Relaxed structures from a DFT study of Ge on Sn's site in Zn2SnO4 (P4122)

They can include metastable forms and reference structures, such as a clean host or a free molecule. Learned potentials proposed many of the starting structures, and made any amorphous part.

A periodic cell (GeO64Sn15Zn32), relaxed in r2SCAN:
112
Lattice="6.133 6.133 -8.6148 6.133 -6.133 -8.6148 -6.133 6.133 -8.6148" pbc="T T T"
O 6.086 4.576 -23.654
Zn 4.746 6.133 -23.693
O 4.558 3.203 -21.621
O 4.563 6.071 -21.592
O 7.713 3.209 -21.458
Zn 6.137 4.765 -21.541
Zn 4.571 7.689 -20.459
O 2.933 4.557 -19.469
Sn 7.576 3.068 -19.389
O 6.193 4.563 -19.433
O 6.206 1.565 -19.34
O 9.074 1.58 -19.303
O 2.92 7.708 -19.302
O 2.977 1.569 -19.169
Zn 4.566 4.544 -18.304
O 7.687 0.069 -17.286
Zn 6.091 1.378 -17.259
O 1.674 2.86 -17.285
O 7.704 2.929 -17.32
O 1.57 6.183 -17.279
O 1.58 9.074 -17.315
O 10.712 0.068 -17.18
O 1.691 0.162 -17.248
O 4.442 0.163 -17.219
Zn 0.043 1.38 -17.207
Sn 9.199 1.438 -17.233
Ge 3.066 1.454 -17.235
O 4.456 2.86 -17.181
O 4.562 6.184 -17.184
Zn 0.002 7.5 -17.23
Sn 3.065 7.569 -17.233
Zn 1.565 4.542 -16.16
Zn 7.681 4.573 -16.154
O 3.156 1.565 -15.299
O 6.045 1.559 -15.155
O 9.325 1.579 -15.162
O 3.212 7.709 -15.164
Zn 4.703 0.003 -15.126
O -0.073 1.566 -15.125
Sn 4.655 3.046 -15.118
Sn -1.445 3.068 -15.077
Zn -1.378 6.135 -15.077
Zn 4.754 6.127 -15.08
O -0.057 7.697 -15.133
Sn -1.425 9.203 -15.079
O 3.213 -1.579 -14.995
O 9.339 -1.578 -14.994
O 6.061 -1.549 -15.04
O 6.048 4.543 -15.042
O -0.062 4.563 -15.029
O 3.199 4.556 -14.997
Zn 1.568 1.556 -14.035
Zn 7.662 1.562 -14.013
Zn 1.562 7.69 -14.005
O 4.568 -2.923 -13.009
O 4.563 -0.054 -12.996
O -1.582 3.208 -13.006
O 4.539 3.185 -13.036
O -1.576 6.08 -12.968
O 4.568 6.069 -12.974
Sn 3.07 -1.435 -12.926
Zn 6.133 -1.375 -12.923
Sn 9.198 -1.441 -12.924
O 1.575 -0.053 -12.881
O 7.697 -0.062 -12.877
Sn 3.067 4.692 -12.928
Zn -0.005 4.765 -12.921
Zn 6.131 4.754 -12.926
O 1.569 6.071 -12.874
O 7.726 -2.947 -12.814
O 1.574 3.201 -12.843
O 7.696 3.21 -12.84
Zn 4.568 1.553 -11.849
Zn -1.567 7.691 -11.815
O 2.933 -1.572 -10.858
O -3.213 4.554 -10.856
O 2.926 4.553 -10.857
O 6.215 -1.59 -10.808
Zn 1.377 0.001 -10.773
Zn 7.51 -0.008 -10.769
Sn 1.422 3.069 -10.77
Sn 7.56 3.063 -10.769
O 0.046 4.575 -10.81
O 6.205 4.583 -10.809
Zn 1.387 6.131 -10.773
O 6.219 -4.575 -10.698
Sn 7.607 -3.086 -10.733
O 0.056 1.563 -10.715
O 2.922 1.579 -10.687
O 6.188 1.56 -10.717
Zn 4.582 -1.561 -9.696
Zn -1.588 4.62 -9.678
Zn 4.575 4.579 -9.693
O 1.568 0.059 -8.668
O 1.574 2.929 -8.701
O 4.563 0.059 -8.567
Zn -0.003 1.368 -8.617
Sn 3.066 1.439 -8.617
O 4.561 -3.205 -8.53
O -1.582 2.941 -8.535
O 4.559 2.928 -8.534
Zn -4.545 4.62 -7.557
Zn 1.557 4.581 -7.542
O -0.056 1.562 -6.516
O 3.211 1.58 -6.548
Sn -1.427 3.065 -6.464
O 3.198 -1.572 -6.378
Zn 1.565 1.554 -5.385
Sn 3.063 -1.435 -4.31
O 1.569 -0.054 -4.239
Zn -1.531 1.561 -3.225
Zn 1.427 0.004 -2.109

A periodic cell (GeO64Sn15Zn32, charge +2), relaxed in r2SCAN:
112
Lattice="6.133 6.133 -8.6148 6.133 -6.133 -8.6148 -6.133 6.133 -8.6148" pbc="T T T"
Zn 4.766 6.13 -23.714
O 4.554 3.205 -21.62
O 4.572 6.075 -21.618
Zn 6.139 4.766 -21.541
O 7.714 3.198 -21.446
Zn 4.568 7.676 -20.466
O 2.93 4.562 -19.474
Sn 7.572 3.063 -19.388
O 6.204 4.566 -19.446
O 9.068 1.575 -19.294
O 2.922 7.704 -19.303
O 6.166 1.565 -19.249
O 2.964 1.623 -19.125
Zn 4.586 4.619 -18.354
O 7.652 0.09 -17.263
O 1.612 2.878 -17.282
O 7.723 2.949 -17.312
O 1.564 6.174 -17.29
O 1.584 9.044 -17.322
O 10.743 0.089 -17.199
Sn 9.198 1.427 -17.231
Zn 6.216 1.545 -17.193
Ge 3.065 1.738 -17.231
O 4.518 2.878 -17.182
O 4.566 6.174 -17.171
Sn 3.065 7.547 -17.231
Zn 1.544 4.619 -16.107
Zn 1.596 10.545 -16.048
O 3.165 1.623 -15.337
O 5.997 1.527 -15.191
O -0.037 1.565 -15.214
O 9.329 1.575 -15.168
O 3.209 7.704 -15.158
O 6.013 -1.511 -15.078
Zn 4.634 0.011 -15.055
Sn -1.442 3.063 -15.073
Sn 4.678 3.081 -15.061
Zn 4.761 6.137 -15.068
Zn -1.381 6.15 -15.071
O -0.047 7.704 -15.129
Sn -1.433 9.194 -15.079
O 9.344 -1.571 -15.007
O -0.073 4.566 -15.015
O 3.201 4.561 -14.986
O 6.067 4.553 -15.037
O -0.046 10.703 -15.043
O 3.217 -1.599 -14.949
Zn 1.546 1.561 -14.019
Zn 7.664 1.555 -14.02
Zn 1.564 7.678 -13.994
O 4.592 -2.927 -12.983
O 4.551 -0.041 -12.983
O -1.584 3.196 -13.015
O 4.542 3.2 -13.008
O -1.584 6.075 -12.953
O 4.574 6.072 -12.958
Sn 3.08 -1.446 -12.893
Zn 6.128 -1.355 -12.942
Sn 9.202 -1.426 -12.939
O 1.582 -0.057 -12.893
O 7.69 -0.061 -12.889
O 7.671 3.205 -12.863
Sn 3.06 4.708 -12.905
Zn -0.008 4.765 -12.919
Zn 6.135 4.777 -12.906
O 7.72 -2.934 -12.841
O 1.576 3.205 -12.842
O 1.557 6.076 -12.845
Zn 4.562 1.561 -11.829
Zn -1.55 7.695 -11.829
O -3.221 4.533 -10.899
Sn 7.586 -3.049 -10.789
O 2.924 -1.574 -10.841
O 6.195 -1.58 -10.811
Zn 1.378 0.016 -10.775
Zn 7.502 0.004 -10.779
Sn 1.431 3.061 -10.767
Sn 7.555 3.054 -10.785
O 0.043 4.569 -10.803
O 2.918 4.563 -10.838
O 6.249 4.621 -10.77
O 6.267 -4.606 -10.658
O 0.046 1.571 -10.717
O 2.921 1.577 -10.687
O 6.184 1.563 -10.717
Zn 1.364 6.131 -10.749
Zn -1.601 4.41 -9.801
Zn 4.566 -1.525 -9.686
Zn 4.586 4.571 -9.694
Zn 6.047 -4.589 -8.656
O 1.567 0.072 -8.675
O 1.569 2.935 -8.698
O 4.563 0.073 -8.556
Zn 0 1.371 -8.616
Zn 6.131 1.371 -8.614
Sn 3.064 1.451 -8.617
O -3.848 6.045 -8.603
O -2.289 6.045 -8.629
O 4.541 -3.185 -8.534
O -1.587 2.911 -8.524
O 4.561 2.935 -8.533
Zn 1.565 -1.525 -7.545
Zn 1.543 4.572 -7.538
O -0.054 1.564 -6.514
O 3.21 1.577 -6.546
O 3.207 -1.574 -6.391
Sn -1.426 3.054 -6.446
Zn 1.57 1.561 -5.404
Sn 3.051 -1.447 -4.34
O 1.579 -0.042 -4.25
Zn -1.534 1.555 -3.213
Zn 1.496 0.01 -2.18

A periodic cell (GeO160Sn39Zn80), relaxed in r2SCAN:
280
Lattice="6.133 12.266 -8.6148 6.133 12.266 8.6148 12.266 -6.133 -8.6148" pbc="T T T"
Zn 17.019 6.132 -15.075
O 18.33 7.699 -15.121
O 16.829 3.206 -13.013
O 16.832 6.069 -12.975
O 16.816 9.34 -13.003
Sn 15.333 4.694 -12.926
O 13.834 6.07 -12.87
Zn 18.399 10.886 -12.925
O 13.835 9.339 -12.833
O 19.977 9.325 -12.85
Zn 16.838 7.69 -11.848
O 15.193 4.55 -10.854
Zn 13.641 -0.009 -10.765
Sn 13.7 3.06 -10.77
O 12.326 4.563 -10.822
Zn 13.644 6.132 -10.77
Sn 13.687 9.205 -10.763
Sn 19.831 9.193 -10.778
O 12.31 10.708 -10.801
O 15.187 10.689 -10.849
O 18.458 10.694 -10.825
Zn 19.776 12.261 -10.77
O 12.326 1.56 -10.715
O 15.196 1.573 -10.686
O 12.322 7.697 -10.713
O 15.19 7.716 -10.685
O 18.456 7.695 -10.716
O 18.459 13.829 -10.716
O 21.328 13.84 -10.686
Zn 10.702 4.582 -9.698
Zn 16.841 4.574 -9.695
Zn 16.838 10.709 -9.694
Zn 10.68 10.762 -9.672
O 13.835 0.048 -8.665
O 13.847 2.918 -8.699
O 13.833 6.192 -8.669
O 7.714 9.084 -8.695
O 13.845 9.059 -8.695
O 13.805 12.33 -8.665
O 19.963 12.324 -8.668
O 19.976 15.189 -8.7
Zn 12.317 -4.752 -8.581
O 10.7 0.059 -8.562
Zn 12.27 1.371 -8.614
Sn 15.338 1.422 -8.615
O 10.696 6.202 -8.565
O 16.834 6.19 -8.561
Zn 12.266 7.513 -8.616
Zn 18.4 7.507 -8.614
Sn 9.199 7.581 -8.617
Sn 15.335 7.565 -8.616
O 16.823 12.322 -8.556
O 7.825 12.427 -8.629
O 10.575 12.427 -8.593
Zn 12.219 13.644 -8.637
Zn 18.392 13.64 -8.616
Sn 15.319 13.693 -8.605
Sn 21.465 13.696 -8.614
O 10.687 2.931 -8.534
O 10.685 9.084 -8.533
O 16.823 9.06 -8.528
O 16.811 15.191 -8.531
Zn 7.718 10.761 -7.551
Zn 13.83 -1.585 -7.546
Zn 7.686 4.574 -7.545
Zn 13.825 4.57 -7.544
Zn 13.821 10.71 -7.539
Zn 19.955 10.701 -7.543
Zn 19.955 16.838 -7.544
O 9.292 13.835 -6.675
O 9.338 -4.553 -6.551
Sn 10.828 -3.062 -6.457
Zn 10.889 -0.002 -6.462
O 9.34 1.578 -6.548
O 12.206 1.566 -6.515
O 15.478 1.574 -6.544
Sn 10.833 3.067 -6.464
Zn 10.89 6.133 -6.465
Zn 17.025 6.131 -6.459
O 6.075 7.697 -6.515
O 9.344 7.714 -6.547
O 12.209 7.702 -6.517
O 15.476 7.707 -6.545
O 18.344 7.697 -6.512
Sn 4.711 9.206 -6.468
Sn 10.837 9.203 -6.462
Sn 16.969 9.197 -6.457
Zn 10.828 12.27 -6.507
Zn 17.024 12.26 -6.455
O 12.178 13.821 -6.534
O 15.463 13.84 -6.538
O 18.337 13.829 -6.514
O 21.611 13.845 -6.545
Sn 10.793 15.312 -6.503
Sn 16.962 15.329 -6.464
Zn 17.021 18.397 -6.461
O 9.331 -1.577 -6.377
O 12.209 -1.571 -6.414
O 9.336 4.555 -6.381
O 12.208 4.567 -6.41
O 15.474 4.552 -6.377
O 6.088 10.708 -6.425
O 9.341 10.688 -6.378
O 12.188 10.722 -6.431
O 15.471 10.684 -6.377
O 18.346 10.692 -6.396
O 12.184 16.805 -6.435
O 15.464 16.818 -6.38
O 18.338 16.829 -6.409
O 21.607 16.821 -6.383
Zn 7.694 1.553 -5.389
Zn 13.828 1.552 -5.39
Zn 7.696 7.687 -5.39
Zn 13.831 7.687 -5.388
Zn 7.702 13.815 -5.417
Zn 13.798 13.82 -5.399
Zn 19.962 13.812 -5.389
Zn 19.959 19.956 -5.386
O 10.698 -0.062 -4.36
O 4.552 3.191 -4.377
O 10.687 3.207 -4.394
O 16.827 3.207 -4.386
O 4.566 6.066 -4.358
O 10.7 6.072 -4.364
O 16.836 6.074 -4.354
O 10.693 9.342 -4.393
O 16.825 9.333 -4.385
O 10.688 12.218 -4.383
O 16.843 12.194 -4.351
O 10.667 15.447 -4.425
O 16.817 15.471 -4.394
O 10.702 18.325 -4.363
O 16.828 18.337 -4.36
Zn 6.124 -1.37 -4.296
Sn 9.194 -1.435 -4.306
O 7.696 -0.06 -4.251
O 13.832 -0.065 -4.256
Sn 9.197 4.7 -4.31
Sn 15.335 4.698 -4.306
Zn 6.131 4.75 -4.301
Zn 12.268 4.754 -4.309
O 7.696 6.073 -4.253
O 13.835 6.071 -4.254
Sn 9.201 10.832 -4.308
Sn 15.334 10.831 -4.308
Zn 6.138 10.892 -4.315
Zn 12.261 10.906 -4.324
Zn 18.406 10.863 -4.287
O 7.704 12.211 -4.263
O 13.833 12.207 -4.258
O 19.964 12.192 -4.251
Sn 9.195 16.955 -4.313
Zn 12.26 16.997 -4.327
Sn 15.326 16.963 -4.311
Zn 18.398 17.021 -4.308
O 13.821 18.33 -4.261
O 7.712 3.203 -4.226
O 13.848 3.202 -4.225
O 7.713 9.338 -4.227
O 13.841 9.34 -4.23
O 13.838 15.465 -4.23
O 19.98 15.464 -4.225
Zn 4.563 1.552 -3.185
Zn 10.709 1.56 -3.234
Zn 4.578 7.691 -3.237
Zn 10.714 7.692 -3.236
Zn 16.873 7.688 -3.214
Zn 10.707 13.824 -3.239
Zn 16.842 13.823 -3.236
Zn 10.708 19.95 -3.236
Zn 16.839 19.958 -3.232
Zn 7.511 -0.002 -2.151
Sn 7.57 3.067 -2.157
Sn 13.7 3.063 -2.156
O 2.93 4.554 -2.23
O 6.187 4.558 -2.196
O 9.061 4.556 -2.238
O 12.328 4.565 -2.207
O 15.196 4.553 -2.235
Zn 7.506 6.128 -2.152
Zn 13.649 6.133 -2.154
Sn 7.567 9.197 -2.157
Sn 13.7 9.198 -2.158
O 6.194 10.698 -2.211
O 9.061 10.689 -2.239
O 12.324 10.7 -2.216
O 15.194 10.687 -2.239
O 18.48 10.671 -2.179
Zn 7.51 12.265 -2.157
Zn 13.641 12.264 -2.156
Sn 13.695 15.329 -2.158
O 9.06 16.814 -2.243
O 12.317 16.825 -2.217
O 15.187 16.819 -2.241
Zn 13.635 18.394 -2.157
Sn 13.695 21.467 -2.152
O 6.201 1.564 -2.099
O 9.063 1.577 -2.064
O 6.193 7.698 -2.1
O 9.064 7.711 -2.073
O 12.329 7.697 -2.1
O 15.204 7.713 -2.076
O 18.488 7.687 -2.072
Sn 19.871 9.177 -2.106
O 9.061 13.839 -2.072
O 12.321 13.829 -2.103
O 15.192 13.842 -2.074
O 12.322 19.966 -2.097
O 15.188 19.978 -2.072
O 2.974 1.569 -1.932
Zn 4.562 4.544 -1.067
Zn 10.707 4.576 -1.079
Zn 16.843 4.582 -1.077
Zn 10.708 10.711 -1.081
Zn 16.842 10.707 -1.077
Zn 10.703 16.84 -1.079
O 7.698 2.922 -0.086
O 7.703 6.193 -0.053
O 13.847 6.193 -0.056
O 7.714 9.058 -0.087
O 13.852 9.059 -0.089
O 7.7 12.324 -0.055
O 13.832 12.327 -0.055
O 7.711 15.189 -0.09
O 13.842 15.192 -0.088
O 13.833 18.466 -0.054
Ge 3.066 1.456 0.004
O 1.674 2.863 -0.045
Zn 6.134 7.505 0
Zn 12.276 7.508 0.002
Sn 9.205 7.566 -0.002
Sn 15.35 7.566 -0.011
Zn 12.265 13.642 0
Sn 9.201 13.698 -0.001
Sn 15.334 13.699 -0.004
Zn 12.265 19.778 0.002
O 4.459 2.861 0.052
O 4.57 6.178 0.052
O 10.705 6.193 0.054
O 16.862 6.201 0.054
O 4.558 9.057 0.086
O 10.691 9.062 0.085
O 16.835 9.062 0.086
O 10.7 12.324 0.055
O 10.687 15.194 0.089
O 10.699 18.456 0.055
O 10.687 21.327 0.08
Zn 7.683 4.568 1.068
Zn 7.688 10.704 1.072
Zn 13.817 10.706 1.071
O 6.075 7.693 2.101
O 9.34 7.712 2.069
O 12.206 7.699 2.102
O 9.338 13.839 2.07
O 12.207 13.829 2.1
O 3.198 4.554 2.232
Zn 4.756 6.124 2.151
Sn 4.706 9.198 2.157
Sn 10.834 9.201 2.155
O 6.079 10.7 2.217
O 9.335 10.688 2.24
O 12.205 10.702 2.213
Zn 10.887 12.267 2.159
Sn 10.831 15.327 2.163
O 9.333 16.812 2.243
O 12.205 16.828 2.212
Zn 10.887 18.396 2.156
Zn 7.694 7.687 3.228
Zn 7.695 13.818 3.235
O 10.685 9.341 4.225
Sn 9.196 10.833 4.31
Zn 6.139 10.903 4.328
O 10.692 12.214 4.269
Sn 9.201 16.954 4.314
O 7.707 9.339 4.394
O 7.71 12.218 4.388
O 7.732 15.443 4.428
O 6.212 10.721 6.434
O 9.058 10.688 6.382
Zn 7.571 12.27 6.515

A periodic cell (GeO160Sn39Zn80, charge +2), relaxed in r2SCAN:
280
Lattice="6.133 12.266 -8.6148 6.133 12.266 8.6148 12.266 -6.133 -8.6148" pbc="T T T"
O 18.36 7.712 -15.207
Zn 17.025 6.142 -15.088
O 16.835 3.22 -13.017
O 16.842 6.083 -12.997
O 16.812 9.338 -12.998
Sn 15.335 4.708 -12.931
O 13.836 6.081 -12.868
O 19.979 9.327 -12.856
Zn 18.386 10.9 -12.912
O 13.829 9.353 -12.825
Zn 16.835 7.684 -11.839
O 15.2 4.561 -10.861
Zn 13.645 0.017 -10.772
Sn 13.705 3.073 -10.774
O 12.328 4.571 -10.829
Zn 13.645 6.136 -10.769
Sn 13.701 9.203 -10.757
Sn 19.826 9.193 -10.774
O 12.313 10.713 -10.787
O 15.181 10.702 -10.837
O 18.456 10.696 -10.829
Zn 19.772 12.265 -10.766
O 12.329 1.571 -10.718
O 15.2 1.58 -10.685
O 12.319 7.711 -10.708
O 15.191 7.716 -10.681
O 18.455 7.694 -10.72
O 18.458 13.832 -10.713
O 21.327 13.838 -10.689
Zn 10.668 10.542 -9.798
Zn 10.706 4.573 -9.704
Zn 16.838 4.582 -9.696
Zn 16.844 10.699 -9.692
O 13.836 0.062 -8.671
O 13.847 2.933 -8.701
O 13.84 6.192 -8.669
O 7.725 9.051 -8.702
O 13.845 9.066 -8.689
O 19.966 12.322 -8.669
O 19.98 15.188 -8.698
Zn 12.168 -4.575 -8.647
O 10.7 0.072 -8.56
Zn 12.263 1.394 -8.617
Sn 15.335 1.448 -8.612
O 10.707 6.184 -8.559
O 16.836 6.193 -8.559
Sn 9.202 7.54 -8.615
Zn 12.277 7.495 -8.611
Zn 18.4 7.509 -8.613
Sn 15.338 7.567 -8.61
O 8.42 12.18 -8.596
O 9.979 12.182 -8.624
O 16.828 12.316 -8.559
O 13.783 12.366 -8.646
Zn 18.405 13.639 -8.613
Sn 15.35 13.698 -8.619
Sn 21.468 13.696 -8.618
Zn 12.361 13.82 -8.573
O 10.686 2.934 -8.535
O 10.679 9.051 -8.523
O 16.824 9.06 -8.526
O 16.824 15.193 -8.533
Zn 13.801 -1.489 -7.487
Zn 7.684 4.564 -7.544
Zn 13.832 4.577 -7.533
Zn 13.818 10.716 -7.539
Zn 19.952 10.701 -7.547
Zn 19.953 16.831 -7.544
Zn 7.732 10.538 -7.416
O 9.3 13.893 -6.717
O 12.136 13.799 -6.572
O 15.457 13.85 -6.552
O 9.341 -4.552 -6.543
Zn 10.87 0.015 -6.457
O 9.339 1.583 -6.548
O 12.206 1.568 -6.516
O 15.478 1.583 -6.54
Sn 10.835 3.074 -6.465
Zn 10.896 6.132 -6.459
Zn 17.028 6.134 -6.458
O 6.082 7.712 -6.518
O 9.339 7.722 -6.544
O 12.218 7.704 -6.515
O 15.481 7.707 -6.538
O 18.343 7.698 -6.509
Sn 4.697 9.203 -6.47
Sn 16.97 9.198 -6.455
O 12.146 10.762 -6.473
Zn 17.024 12.263 -6.459
O 18.334 13.828 -6.513
O 21.61 13.842 -6.546
Sn 16.968 15.335 -6.463
Zn 17.029 18.403 -6.462
Sn 10.809 -3.056 -6.44
O 9.322 -1.572 -6.365
O 12.188 -1.564 -6.399
O 6.071 4.567 -6.4
O 9.334 4.559 -6.381
O 12.213 4.57 -6.405
O 15.482 4.563 -6.367
Sn 10.847 9.192 -6.449
O 6.085 10.713 -6.436
O 15.467 10.685 -6.379
O 18.343 10.697 -6.397
Zn 10.777 12.283 -6.431
Sn 10.813 15.35 -6.449
O 12.198 16.817 -6.431
O 15.475 16.827 -6.379
O 18.343 16.833 -6.408
O 21.617 16.834 -6.391
O 9.355 10.676 -6.332
Zn 7.698 1.553 -5.394
Zn 13.824 1.569 -5.386
Zn 7.694 7.681 -5.379
Zn 13.838 7.684 -5.385
Zn 7.679 13.823 -5.406
Zn 13.818 13.818 -5.398
Zn 19.959 13.821 -5.391
Zn 19.95 19.966 -5.372
O 10.687 -0.055 -4.358
O 4.547 3.195 -4.371
O 10.689 3.209 -4.393
O 16.84 3.216 -4.376
O 4.569 6.074 -4.358
O 10.704 6.078 -4.366
O 10.713 9.349 -4.38
O 16.832 9.338 -4.375
O 10.678 12.231 -4.372
O 16.829 12.206 -4.358
O 10.665 15.449 -4.404
O 16.817 15.473 -4.395
O 10.699 18.329 -4.367
O 16.833 18.34 -4.364
Zn 6.124 -1.366 -4.304
Sn 9.185 -1.422 -4.295
O 13.826 -0.059 -4.261
Sn 9.205 4.702 -4.313
Sn 15.343 4.704 -4.299
Zn 6.137 4.759 -4.313
Zn 12.273 4.757 -4.307
O 16.853 6.076 -4.335
Sn 9.205 10.824 -4.267
Sn 15.327 10.835 -4.313
Zn 6.134 10.894 -4.304
Zn 12.258 10.904 -4.319
Zn 18.392 10.896 -4.306
O 7.709 12.211 -4.28
O 13.817 12.207 -4.277
Sn 9.189 16.97 -4.301
Zn 12.266 17.025 -4.307
Sn 15.331 16.967 -4.311
Zn 18.402 17.024 -4.31
O 13.828 18.339 -4.26
O 7.683 -0.046 -4.228
O 7.707 3.199 -4.223
O 13.854 3.209 -4.22
O 7.701 6.072 -4.25
O 13.843 6.077 -4.247
O 7.714 9.34 -4.222
O 13.836 9.347 -4.236
O 19.961 12.199 -4.248
O 13.826 15.469 -4.244
O 19.986 15.472 -4.231
Zn 4.588 1.563 -3.197
Zn 10.717 1.568 -3.239
Zn 4.58 7.704 -3.241
Zn 10.717 7.689 -3.23
Zn 16.857 7.689 -3.216
Zn 10.7 13.825 -3.201
Zn 16.844 13.832 -3.237
Zn 10.702 19.956 -3.239
Zn 16.846 19.952 -3.242
Sn 7.584 3.073 -2.166
Sn 13.703 3.065 -2.152
O 2.929 4.556 -2.23
O 6.203 4.564 -2.208
O 9.067 4.558 -2.241
O 12.332 4.567 -2.208
O 15.205 4.557 -2.228
Zn 7.525 6.143 -2.156
Zn 13.648 6.132 -2.156
Sn 13.695 9.204 -2.161
Sn 19.848 9.217 -2.162
O 6.193 10.703 -2.213
O 9.058 10.692 -2.218
O 12.323 10.706 -2.217
O 15.184 10.698 -2.245
O 18.465 10.686 -2.182
Zn 7.506 12.267 -2.15
Zn 13.641 12.268 -2.156
Sn 13.695 15.329 -2.164
O 9.056 16.814 -2.241
O 12.317 16.828 -2.219
O 15.185 16.821 -2.245
Zn 13.635 18.392 -2.158
Sn 13.691 21.457 -2.164
Zn 7.506 0.007 -2.133
O 9.054 1.575 -2.068
O 6.19 7.697 -2.101
O 9.065 7.718 -2.073
O 12.335 7.697 -2.1
O 15.213 7.727 -2.063
Sn 7.56 9.198 -2.149
O 9.052 13.838 -2.07
O 12.324 13.83 -2.103
O 15.191 13.844 -2.08
O 12.319 19.968 -2.102
O 15.197 19.985 -2.071
O 6.169 1.574 -2.01
O 18.529 7.664 -2.035
O 2.963 1.627 -1.889
Zn 4.587 4.641 -1.126
Zn 10.714 4.58 -1.081
Zn 16.849 4.589 -1.074
Zn 10.721 10.712 -1.067
Zn 16.817 10.745 -1.087
Zn 10.704 16.839 -1.078
O 7.732 2.962 -0.083
O 7.7 6.205 -0.057
O 13.841 6.186 -0.056
O 7.71 9.061 -0.083
O 13.841 9.065 -0.087
O 7.698 12.328 -0.053
O 13.834 12.328 -0.056
O 7.708 15.191 -0.088
O 13.837 15.194 -0.092
O 13.826 18.451 -0.06
Ge 3.064 1.736 0.005
O 1.61 2.885 -0.042
O 4.518 2.884 0.049
O 16.882 6.237 0.038
Zn 6.133 7.52 0.001
Zn 12.266 7.506 -0.005
Sn 9.206 7.574 -0.002
Sn 15.316 7.571 0.005
Zn 12.267 13.646 0.001
Sn 9.199 13.7 0.001
Sn 15.329 13.708 -0.006
Zn 12.263 19.769 -0.003
O 4.564 6.19 0.061
O 10.701 6.194 0.054
O 4.562 9.067 0.088
O 10.697 9.063 0.081
O 16.798 9.101 0.09
O 10.703 12.331 0.053
O 10.686 15.195 0.087
O 10.702 18.456 0.054
O 10.693 21.332 0.077
Zn 7.711 4.613 1.087
Zn 7.683 10.707 1.065
Zn 13.815 10.713 1.071
O 6.076 7.701 2.101
O 9.345 7.717 2.07
O 12.216 7.703 2.097
Sn 10.843 9.201 2.148
O 9.345 13.838 2.072
O 12.208 13.834 2.105
O 3.198 4.555 2.231
Zn 4.761 6.149 2.16
Sn 4.71 9.209 2.161
O 6.085 10.708 2.222
O 9.343 10.693 2.221
O 12.206 10.709 2.216
Zn 10.894 12.274 2.154
Sn 10.833 15.33 2.159
O 9.335 16.814 2.24
Zn 10.894 18.403 2.151
Zn 7.698 7.688 3.221
Zn 7.699 13.82 3.21
O 10.69 9.345 4.222
Sn 9.195 10.826 4.271
Zn 6.141 10.902 4.33
O 10.687 12.218 4.285
Sn 9.202 16.97 4.299
O 7.693 9.347 4.382
O 7.721 12.23 4.382
O 7.728 15.449 4.408
O 9.05 10.676 6.337
Zn 7.629 12.281 6.444
O 6.258 10.761 6.481

A periodic cell (GeO64Sn15Zn32, charge +2), relaxed in HSE06:
112
Lattice="6.133 6.133 -8.6148 6.133 -6.133 -8.6148 -6.133 6.133 -8.6148" pbc="T T T"
Zn 4.756 6.13 -23.713
O 4.549 3.201 -21.627
O 4.565 6.06 -21.613
Zn 6.139 4.756 -21.542
O 7.721 3.194 -21.44
Zn 4.574 7.672 -20.47
O 2.932 4.555 -19.488
Sn 7.587 3.071 -19.395
O 6.216 4.56 -19.443
O 6.189 1.577 -19.254
O 9.071 1.587 -19.282
O 2.926 7.713 -19.294
O 2.968 1.634 -19.116
Zn 4.588 4.627 -18.36
O 7.66 0.108 -17.262
O 1.623 2.879 -17.288
O 7.73 2.956 -17.326
O 1.57 6.191 -17.284
O 1.593 9.046 -17.331
O 10.736 0.108 -17.201
Sn 9.198 1.437 -17.231
Zn 6.224 1.568 -17.19
Ge 3.064 1.747 -17.231
O 4.506 2.879 -17.173
O 4.559 6.19 -17.178
Sn 3.065 7.554 -17.231
Zn 1.541 4.628 -16.102
Zn 1.599 10.531 -16.038
O 3.162 1.635 -15.346
O 5.983 1.535 -15.189
O -0.06 1.577 -15.207
O 9.324 1.587 -15.179
O 3.204 7.713 -15.168
O 6.001 -1.523 -15.078
Sn -1.457 3.071 -15.067
Sn 4.665 3.081 -15.061
Zn -1.389 6.149 -15.071
Zn 4.752 6.137 -15.068
O -0.065 7.714 -15.124
Sn -1.445 9.198 -15.074
O 9.337 -1.577 -14.999
Zn 4.631 0.013 -15.042
O 6.05 4.544 -15.044
O -0.087 4.561 -15.019
O 3.197 4.556 -14.975
O -0.059 10.695 -15.048
O 3.219 -1.608 -14.933
Zn 7.663 1.546 -14.014
Zn 1.535 1.558 -14.021
Zn 1.557 7.672 -13.991
O 4.583 -2.931 -12.996
O 4.545 -0.062 -12.978
O -1.591 3.194 -13.022
O 4.533 3.19 -13.02
O 4.569 6.052 -12.954
Sn 3.073 -1.458 -12.886
Zn 6.128 -1.374 -12.939
Sn 9.205 -1.439 -12.943
O 1.587 -0.071 -12.899
O 7.695 -0.082 -12.893
O 7.68 3.201 -12.851
Sn 3.06 4.694 -12.906
Zn -0.009 4.755 -12.919
Zn 6.135 4.759 -12.908
O -1.59 6.062 -12.949
O 7.731 -2.942 -12.826
O 1.582 3.202 -12.835
O 1.566 6.059 -12.849
Zn 4.561 1.555 -11.829
Zn -1.538 7.69 -11.826
O -3.221 4.525 -10.914
Sn 7.598 -3.053 -10.784
O 2.931 -1.577 -10.848
O 6.214 -1.59 -10.803
Zn 1.386 0.015 -10.776
Zn 7.51 0.004 -10.779
Sn 1.441 3.065 -10.772
Sn 7.562 3.051 -10.783
O 0.056 4.562 -10.799
O 2.925 4.555 -10.85
O 6.261 4.61 -10.769
O 6.279 -4.599 -10.658
O 0.062 1.58 -10.722
O 2.922 1.586 -10.675
O 6.196 1.569 -10.722
Zn 1.374 6.13 -10.749
Zn -1.603 4.398 -9.81
Zn 4.573 -1.516 -9.685
Zn 4.593 4.579 -9.688
Zn 6.039 -4.565 -8.657
O 1.572 0.09 -8.672
O 1.577 2.94 -8.713
O 4.557 0.09 -8.561
Zn 0 1.384 -8.618
Zn 6.13 1.384 -8.614
Sn 3.065 1.461 -8.616
O -3.822 6.053 -8.598
O -2.314 6.054 -8.634
O 4.533 -3.177 -8.521
O -1.596 2.913 -8.516
O 4.553 2.94 -8.519
Zn 1.557 -1.516 -7.547
Zn 1.536 4.579 -7.545
O 3.208 1.586 -6.557
O -0.066 1.569 -6.51
O 3.2 -1.578 -6.384
Sn -1.432 3.05 -6.449
Zn 1.569 1.555 -5.403
Sn 3.056 -1.458 -4.346
O 1.585 -0.061 -4.255
Zn -1.533 1.546 -3.219
Zn 1.498 0.012 -2.191
